Relaxed structures from a DFT study of CH3CCH adsorbed on Si-terminated CoSi2(111)

They can include metastable forms and reference structures, such as a clean host or a free molecule. Learned potentials proposed many of the starting structures, and made any amorphous part.

A slab (C3Co36H4Si72), relaxed in rev-vdW-DF2 with the first 54 atoms held:
115
Lattice="11.3475 0 0 -5.6737 9.8272 0 0 0 27.5" pbc="T T F"
Si 0 2.184 6
Si 3.783 2.184 6
Si 7.565 2.184 6
Si -1.891 5.46 6
Si 1.891 5.46 6
Si 5.674 5.46 6
Si -3.782 8.735 6
Si 0 8.735 6
Si 3.783 8.735 6
Co 1.891 1.092 6.772
Co 5.674 1.092 6.772
Co 9.456 1.092 6.772
Co 0 4.368 6.772
Co 3.783 4.368 6.772
Co 7.565 4.368 6.772
Co -1.891 7.643 6.772
Co 1.891 7.643 6.772
Co 5.674 7.643 6.772
Si 0 0 7.544
Si 3.783 0 7.544
Si 7.565 0 7.544
Si -1.891 3.276 7.544
Si 1.891 3.276 7.544
Si 5.674 3.276 7.544
Si -3.783 6.552 7.544
Si 0 6.552 7.544
Si 3.783 6.552 7.544
Si 1.891 1.092 9.088
Si 5.674 1.092 9.088
Si 9.456 1.092 9.088
Si 0 4.368 9.088
Si 3.783 4.368 9.088
Si 7.565 4.368 9.088
Si -1.891 7.643 9.088
Si 1.891 7.643 9.088
Si 5.674 7.643 9.088
Co 0 0 9.861
Co 3.783 0 9.861
Co 7.565 0 9.861
Co -1.891 3.276 9.861
Co 1.891 3.276 9.861
Co 5.674 3.276 9.861
Co -3.783 6.552 9.861
Co 0 6.552 9.861
Co 3.783 6.552 9.861
Si 0 2.184 10.633
Si 3.783 2.184 10.633
Si 7.565 2.184 10.633
Si -1.891 5.46 10.633
Si 1.891 5.46 10.633
Si 5.674 5.46 10.633
Si -3.782 8.735 10.633
Si 0 8.735 10.633
Si 3.783 8.735 10.633
Si -1.861 3.256 12.194
Si 1.92 3.258 12.195
Si 5.701 3.252 12.194
Si 0.026 6.539 12.188
Si 3.816 6.535 12.186
Si -3.752 6.556 12.194
Si -5.64 9.82 12.187
Si -1.865 9.821 12.185
Si 1.921 9.813 12.19
Co 0.028 2.171 12.947
Co 3.807 2.171 12.946
Co 7.592 2.166 12.937
Co -1.867 5.445 12.933
Co 5.706 5.441 12.931
Co 1.917 5.453 12.93
Co 0.022 8.726 12.938
Co 3.816 8.723 12.939
Co -3.755 8.747 12.971
Si 5.691 1.077 13.717
Si 9.481 1.076 13.714
Si 7.588 4.349 13.709
Si 0.021 4.355 13.708
Si 3.805 4.357 13.707
Si -1.873 7.632 13.694
Si 1.912 7.637 13.696
Si 5.701 7.629 13.688
Si 1.914 1.105 13.772
Si -1.88 5.445 15.245
Si 5.707 5.443 15.243
Si 1.912 5.464 15.229
Si 0.04 8.705 15.244
Si 3.778 8.702 15.244
Si 7.587 2.137 15.255
Si 0.011 2.164 15.261
Si 3.812 2.165 15.261
Si -3.762 8.785 15.281
Co 5.669 1.046 16.022
Co 9.499 1.045 16.019
Co 7.588 4.327 16.013
Co -0.006 4.359 16.013
Co 3.826 4.36 16.013
Co -1.884 7.633 15.984
Co 1.907 7.622 16.008
Co 5.7 7.631 15.974
Co 1.916 1.228 16.136
Si 7.578 6.52 16.641
Si 5.702 3.248 16.675
Si 9.463 3.244 16.688
Si 1.906 3.429 16.665
Si -0.001 6.538 16.673
Si 3.808 6.539 16.67
Si 1.905 9.817 16.695
Si 5.685 9.748 16.77
Si -1.882 9.755 16.779
C 1.21 0.64 18.017
C 2.614 0.653 18.084
H 0.709 1.317 18.73
H 4.215 1.919 18.842
C 3.273 1.46 19.179
H 2.607 2.25 19.562
H 3.525 0.789 20.017

A slab (C3Co36H4Si72), relaxed in rev-vdW-DF2 with the first 54 atoms held:
115
Lattice="11.3475 0 0 -5.6737 9.8272 0 0 0 27.5" pbc="T T F"
Si 0 2.184 6
Si 3.783 2.184 6
Si 7.565 2.184 6
Si -1.891 5.46 6
Si 1.891 5.46 6
Si 5.674 5.46 6
Si -3.782 8.735 6
Si 0 8.735 6
Si 3.783 8.735 6
Co 1.891 1.092 6.772
Co 5.674 1.092 6.772
Co 9.456 1.092 6.772
Co 0 4.368 6.772
Co 3.783 4.368 6.772
Co 7.565 4.368 6.772
Co -1.891 7.643 6.772
Co 1.891 7.643 6.772
Co 5.674 7.643 6.772
Si 0 0 7.544
Si 3.783 0 7.544
Si 7.565 0 7.544
Si -1.891 3.276 7.544
Si 1.891 3.276 7.544
Si 5.674 3.276 7.544
Si -3.783 6.552 7.544
Si 0 6.552 7.544
Si 3.783 6.552 7.544
Si 1.891 1.092 9.088
Si 5.674 1.092 9.088
Si 9.456 1.092 9.088
Si 0 4.368 9.088
Si 3.783 4.368 9.088
Si 7.565 4.368 9.088
Si -1.891 7.643 9.088
Si 1.891 7.643 9.088
Si 5.674 7.643 9.088
Co 0 0 9.861
Co 3.783 0 9.861
Co 7.565 0 9.861
Co -1.891 3.276 9.861
Co 1.891 3.276 9.861
Co 5.674 3.276 9.861
Co -3.783 6.552 9.861
Co 0 6.552 9.861
Co 3.783 6.552 9.861
Si 0 2.184 10.633
Si 3.783 2.184 10.633
Si 7.565 2.184 10.633
Si -1.891 5.46 10.633
Si 1.891 5.46 10.633
Si 5.674 5.46 10.633
Si -3.782 8.735 10.633
Si 0 8.735 10.633
Si 3.783 8.735 10.633
Si -1.869 3.253 12.19
Si 1.942 3.28 12.199
Si 5.7 3.258 12.19
Si -3.759 6.536 12.184
Si 0.024 6.544 12.19
Si 3.805 6.539 12.189
Si -5.66 9.813 12.191
Si -1.865 9.812 12.19
Si 1.907 9.808 12.184
Co 0.046 2.182 12.92
Co 7.577 2.156 12.947
Co -1.87 5.439 12.928
Co 5.695 5.445 12.929
Co -3.768 8.723 12.927
Co 0.022 8.725 12.946
Co 3.784 8.718 12.948
Co 3.825 2.163 12.957
Co 1.916 5.473 12.959
Si 1.921 1.08 13.714
Si 9.491 1.09 13.68
Si 0.023 4.365 13.713
Si 3.802 4.358 13.717
Si 7.579 4.357 13.701
Si -1.884 7.626 13.695
Si 5.69 7.63 13.703
Si 5.697 1.076 13.776
Si 1.904 7.643 13.779
Si 0.058 2.198 15.227
Si 7.578 2.203 15.239
Si -1.891 5.44 15.234
Si 5.689 5.45 15.242
Si -3.786 8.721 15.234
Si -0.009 8.717 15.214
Si 3.817 8.714 15.241
Si 3.85 2.15 15.282
Si 1.91 5.513 15.284
Co 1.932 1.092 16.025
Co 9.525 1.119 15.965
Co 0.035 4.377 16.021
Co 3.79 4.358 16.013
Co 7.57 4.352 16.012
Co -1.89 7.63 15.997
Co 5.674 7.635 16.014
Co 5.726 1.004 16.2
Co 1.849 7.719 16.215
Si 7.752 0.101 16.645
Si 0.035 0.005 16.668
Si -1.859 3.291 16.668
Si 1.902 3.273 16.702
Si 5.672 3.297 16.702
Si -0.061 6.525 16.69
Si 3.807 6.524 16.695
Si 7.564 6.542 16.702
Si -1.932 9.77 16.708
C 6.259 0.046 17.907
C 1.293 8.649 17.952
H 6.065 0.56 18.858
H 2.84 8.039 19.329
C 1.739 8.074 19.271
H 1.388 7.036 19.379
H 1.358 8.668 20.117
